Relaxed point defects in InGaP2 (P-4m2)

Each is one defect in a periodic cell, named by the atoms that it adds and removes. Nearby atoms may have rearranged, and its site needn't be the most stable one. Unless it was free, the lattice is the bulk crystal's, which may come from another functional.

Co in place of one Ga atom (CoGa11In12P24, atomic moments summing to 1.9 μB), relaxed in r2SCAN:
48
Lattice="-4.002 -8.0039 -5.7177 4.002 -8.0039 5.7177 -8.0039 4.002 5.7177" pbc="T T T"
Ga -5.985 -6.006 -2.878
P -1.99 -11.989 -1.553
P -5.999 -8.001 -1.553
P -2.015 -7.89 -1.596
P -2.006 -4.113 -1.585
P -5.994 -4.008 -1.558
In -0.001 -15.978 0.002
In -3.994 -12.002 0.001
In 0.005 -12.033 0.011
In -8.008 -7.995 -0.005
In -3.987 -7.998 -0.01
In -0.029 -8.001 -0.024
In -7.991 -3.962 0.007
In -3.982 -4.003 -0.009
In -0.028 -3.995 -0.017
P -4 -10 1.55
P -8.004 -5.986 1.55
P -4.013 -6.003 1.549
P -0.002 -6.003 1.545
P -3.999 -2.004 1.548
P -0.003 -1.984 1.548
P 0.07 -14.014 1.617
P 0.005 -10.015 1.552
P -8.082 -2.005 1.622
Ga -10.002 -5.956 2.848
Co -10.011 -2.001 2.847
Ga -6.024 -1.997 2.835
Ga -6.005 -10.001 2.864
Ga -1.996 -10.01 2.864
Ga -6.006 -5.998 2.868
Ga -2.011 -6.006 2.86
Ga 1.995 -6.005 2.85
Ga -2 -1.998 2.866
P -5.999 -11.997 4.173
P -6.003 -8.005 4.175
P -1.999 -8.009 4.163
P 2.003 -8.018 4.161
P -6.015 -3.995 4.167
P -1.999 -4.004 4.168
P -6.015 -0.003 4.169
In -3.999 -8.04 5.731
In 0.004 -8.007 5.721
In -4.008 -4.007 5.715
P -3.997 -6.017 7.27
P -0.004 -6 7.265
P -4.008 -1.996 7.268
Ga -5.989 -6.051 8.58
Ga -1.999 -6.001 8.593

Co in place of one Ga atom (CoGa11In12P24, charge +2), loosely relaxed in r2SCAN:
48
Lattice="-4.002 -8.0039 -5.7177 4.002 -8.0039 5.7177 -8.0039 4.002 5.7177" pbc="T T T"
P -3.854 -5.99 -4.013
Co -2.011 -6.001 -2.863
Ga -5.99 -5.993 -2.81
P -2.034 -7.851 -1.729
P -2.013 -4.143 -1.727
P -6.012 -8.019 -1.573
P -2.003 -12.001 -1.533
P -6.004 -3.978 -1.537
In -8 -8.015 0.015
In -4.009 -7.987 -0.021
In -11.968 -3.996 0.006
In -8.015 -3.996 0.042
In -3.995 -4.028 -0.011
P -3.977 -9.99 1.53
P -0.02 -9.988 1.541
P -3.998 -6.01 1.541
P -4.028 -2.014 1.524
P -0.04 -2.015 1.535
P -8 -6.007 1.564
P -0.021 -6.007 1.556
P -8.172 -1.998 1.722
Ga -10.02 -6.015 2.808
Ga -5.98 -9.984 2.852
Ga -2.006 -9.99 2.871
Ga -5.997 -6.009 2.863
Ga -2.023 -6.014 2.881
Ga -6.006 -2.019 2.889
Ga -2.035 -2.019 2.859
P -5.992 -0.001 4.149
P -5.973 -11.985 4.17
P -5.995 -8.005 4.181
P -2.01 -8.018 4.196
P 2.013 -8.01 4.186
P -6.011 -4.017 4.167
P -2.013 -4.007 4.163
In -7.987 -7.999 5.726
In 0.003 -7.997 5.724
In -8.029 -3.975 5.676
In -3.998 -3.994 5.724
In -0.012 -3.994 5.719
In -8.015 -0.029 5.674
In -4.02 -8.002 5.75
P -3.966 -5.997 7.285
P 0.047 -5.993 7.263
P -3.997 -2.001 7.286
Ga -5.991 -5.99 8.523
Ga -1.953 -5.992 8.587
Ga -6.004 -2.004 8.56

Co in place of one Ga atom (CoGa11In12P24, charge -2, atomic moments summing to 1.8 μB), relaxed in r2SCAN:
48
Lattice="-4.002 -8.0039 -5.7177 4.002 -8.0039 5.7177 -8.0039 4.002 5.7177" pbc="T T T"
In -4.029 -7.95 -5.662
Ga -6.021 -6.001 -2.911
Ga -1.997 -9.944 -2.798
P -1.998 -12.004 -1.558
P -1.997 -7.88 -1.645
P -1.998 -4.129 -1.648
P -6.001 -4.023 -1.554
P -5.995 -7.988 -1.549
In -3.928 -8.015 -0.054
In -3.929 -3.993 -0.058
In -3.997 -11.994 0.003
In -7.999 -7.988 0.005
In -0.071 -8.026 -0.047
In -0.073 -3.98 -0.049
In -7.969 -3.95 0.047
In -0.027 -12.051 0.052
P -4.008 -6.005 1.521
P -0.002 -6.002 1.514
P 0.031 -1.999 1.546
P 0.007 -14.001 1.625
P -4.014 -9.992 1.565
P 0.003 -10.004 1.554
P -7.999 -5.995 1.567
P -8.012 -2.001 1.626
P -3.954 -2.013 1.55
Co -10.007 -2.004 2.729
Ga -2.004 -6.001 2.829
Ga -5.983 -1.997 2.811
Ga 1.986 -10.065 2.929
Ga -6.004 -10.008 2.901
Ga -1.992 -10.022 2.864
Ga -5.99 -6 2.871
Ga 1.978 -6.006 2.856
Ga -1.96 -1.984 2.856
P -6.009 -12.007 4.215
P -6.006 -8.001 4.201
P -2.008 -7.998 4.153
P 2.001 -8.003 4.167
P -6.005 -3.989 4.168
P -2.005 -4.001 4.162
P -6.01 -0.008 4.178
In -0.002 -8.012 5.718
In -4.011 -4.016 5.73
In -3.982 -8.054 5.768
P -4.027 -6.011 7.288
P -0.06 -5.997 7.262
P -4.002 -1.997 7.278
Ga -2.032 -5.998 8.606

Co in place of one Ga atom (CoGa11In12P24, charge -4), loosely relaxed in r2SCAN:
48
Lattice="-4.002 -8.0039 -5.7177 4.002 -8.0039 5.7177 -8.0039 4.002 5.7177" pbc="T T T"
P -3.755 -6.011 -3.994
Ga -5.878 -6.005 -2.939
Ga -2.002 -9.929 -2.766
Co -1.989 -6.008 -2.82
P -1.987 -7.822 -1.694
P -1.98 -4.193 -1.698
P -2.004 -12.016 -1.553
P -5.977 -7.998 -1.538
P -5.979 -4.031 -1.546
In -3.882 -8.026 -0.059
In -3.879 -3.987 -0.068
In -0.098 -3.953 -0.053
In -7.999 -7.991 -0.009
In -0.109 -8.045 -0.044
In -0.025 -15.899 0.094
In -0.031 -12.133 0.088
In -7.958 -3.917 0.069
P 0.004 -10.03 1.546
P -3.994 -6.01 1.528
P -0.008 -5.999 1.509
P -4.013 -10.017 1.564
P -8.007 -6.006 1.563
P -4.004 -2.011 1.564
P 0.024 -1.985 1.561
P -8.227 -2.029 1.714
Ga -1.995 -6.022 2.834
Ga -6.1 -2.005 2.773
Ga 1.979 -10.096 2.946
Ga -6.007 -10.036 2.897
Ga -1.981 -10.047 2.862
Ga -5.996 -6.022 2.864
Ga 1.96 -6.013 2.861
Ga -1.984 -1.984 2.852
P -6.012 -12.027 4.217
P -6.015 -8.026 4.194
P -2.014 -8.019 4.16
P 2.002 -8.012 4.167
P -6.029 -4.006 4.165
P -2.011 -4.015 4.17
P -6.019 -0.014 4.176
In -0.002 -8.014 5.721
In -4.035 -4.038 5.721
In 0.002 -4.03 5.731
In -4.002 -8.139 5.796
P -4.036 -6.035 7.275
P -0.007 -6.018 7.296
P -4.013 -2.013 7.271
Ga -2.032 -6.008 8.595

Co in place of one Ga atom (CoGa11In12P24, charge -3, atomic moments summing to 1 μB), relaxed in r2SCAN:
48
Lattice="-4.002 -8.0039 -5.7177 4.002 -8.0039 5.7177 -8.0039 4.002 5.7177" pbc="T T T"
Ga -5.946 -6 -2.928
Ga -2.001 -9.901 -2.792
P -1.993 -7.819 -1.652
P -1.985 -4.181 -1.661
P -2.003 -11.989 -1.564
P -5.979 -4.024 -1.555
P -5.989 -7.981 -1.537
In -3.9 -3.985 -0.056
In -3.997 -12.007 0.004
In -8.007 -7.976 0
In -3.908 -8.012 -0.046
In -0.091 -8.029 -0.033
In -0.082 -3.956 -0.043
In -7.962 -3.915 0.04
In -0.024 -15.916 0.058
In -0.025 -12.093 0.053
P 0.005 -10.025 1.543
P -4.005 -6 1.533
P -0.007 -5.99 1.516
P -4.013 -10.004 1.565
P -8.004 -5.977 1.558
P -3.978 -2.005 1.563
P 0.025 -1.972 1.551
P 0.125 -14.003 1.66
P -8.127 -2.006 1.66
Ga -2.001 -6.007 2.836
Co -10.008 -2.003 2.774
Ga -6.051 -1.998 2.789
Ga 1.985 -10.103 2.923
Ga -6.007 -10.017 2.891
Ga -1.983 -10.034 2.858
Ga -5.998 -5.997 2.869
Ga 1.967 -6.002 2.856
Ga -1.971 -1.97 2.857
P 1.999 -8.017 4.149
P -6.008 -12.011 4.204
P -6.009 -8.008 4.186
P -1.998 -8.009 4.151
P -6.024 -3.99 4.172
P -2.009 -3.998 4.163
P -6.018 -0.006 4.174
In 0.008 -8.015 5.716
In -4.025 -4.024 5.725
In -3.99 -8.101 5.764
P -4.028 -6.03 7.27
P -0.031 -6.005 7.273
P -4.01 -1.999 7.269
Ga -2.029 -6.001 8.596

Co in place of one Ga atom (CoGa11In12P24, charge -1, atomic moments summing to 2.6 μB), relaxed in r2SCAN:
48
Lattice="-4.002 -8.0039 -5.7177 4.002 -8.0039 5.7177 -8.0039 4.002 5.7177" pbc="T T T"
Ga -5.98 -6.004 -2.892
Co -2.001 -6.006 -2.856
Ga -1.996 -9.98 -2.835
P -1.993 -12.008 -1.556
P -5.996 -7.999 -1.551
P -2.001 -7.954 -1.605
P -2.004 -4.055 -1.605
P -5.998 -4.013 -1.557
In -0.01 -15.971 0.031
In -3.993 -12.008 0
In -0.008 -12.037 0.03
In -8.005 -7.994 -0.004
In -3.962 -8.009 -0.024
In -0.04 -8.02 -0.025
In -7.983 -3.962 0.026
In -3.966 -3.995 -0.029
In -0.045 -3.983 -0.025
P -4.003 -6.001 1.537
P -0.003 -6.001 1.522
P -3.999 -2.005 1.547
P 0.009 -1.995 1.549
P 0.054 -14.003 1.599
P -4.012 -10.002 1.554
P 0.005 -10.007 1.553
P -8.003 -5.995 1.551
P -8.057 -2 1.602
Ga -1.999 -5.998 2.845
Ga -6.022 -1.995 2.83
Ga -6.009 -10.008 2.879
Ga -1.997 -10.014 2.859
Ga 1.998 -10.028 2.892
Ga -5.999 -6.002 2.863
Ga 1.989 -6.003 2.852
Ga -1.991 -1.99 2.853
P -6.002 -12.004 4.193
P -6.004 -8.002 4.181
P -2.004 -8.002 4.156
P 2.003 -7.997 4.165
P -6.012 -3.995 4.162
P -2.001 -3.995 4.162
P -6.015 -0.002 4.171
In -3.993 -8.043 5.744
In 0.002 -8.003 5.716
In -4.01 -4.012 5.718
P -4.012 -6.012 7.272
P -0.017 -6.002 7.274
P -4.005 -1.999 7.265
Ga -2.014 -5.998 8.594

Co in place of one Ga atom (CoGa11In12P24, charge +1, atomic moments summing to 0.9 μB), loosely relaxed in r2SCAN:
48
Lattice="-4.002 -8.0039 -5.7177 4.002 -8.0039 5.7177 -8.0039 4.002 5.7177" pbc="T T T"
In -3.978 -7.99 -5.685
P -3.917 -6 -3.986
Ga -6.029 -6.007 -2.819
P -2.032 -7.864 -1.704
P -2.019 -4.151 -1.71
P -6.024 -8.029 -1.558
P -2.002 -12.006 -1.526
P -6.027 -3.989 -1.536
In 0.013 -12.026 0.035
In -4 -7.99 -0.042
In -3.99 -4.042 -0.039
In -8.009 -3.987 0.06
P -3.987 -9.989 1.531
P -0.024 -9.983 1.531
P -4.001 -6.017 1.541
P -0.014 -6.014 1.55
P -3.994 -2.031 1.514
P -0.026 -2.035 1.526
P -7.99 -6.013 1.572
P -8.096 -2.003 1.731
Ga -10.014 -6.01 2.813
Co -10.007 -2.008 2.809
Ga -5.979 -9.996 2.871
Ga -2.009 -10.001 2.868
Ga -5.987 -6.02 2.875
Ga -2.019 -6.019 2.872
Ga -5.97 -2.023 2.864
Ga -2.016 -2.02 2.853
P -5.984 -11.993 4.194
P -5.992 -8.016 4.202
P -2.012 -8.022 4.19
P 2.011 -8.015 4.188
P -5.986 -4.018 4.169
P -2.005 -4.012 4.162
P -5.98 -0.014 4.162
In -8.029 -3.975 5.65
In -0.002 -8.006 5.725
In -3.991 -3.999 5.729
In -0.014 -4.004 5.727
In -8.023 -0.044 5.651
In -4 -0.015 5.739
In -4.005 -8.021 5.77
P -3.98 -5.998 7.288
P 0.007 -6.003 7.272
P -3.992 -2.007 7.295
Ga -6.003 -6.009 8.53
Ga -1.982 -6.001 8.604
Ga -6.006 -2.009 8.563
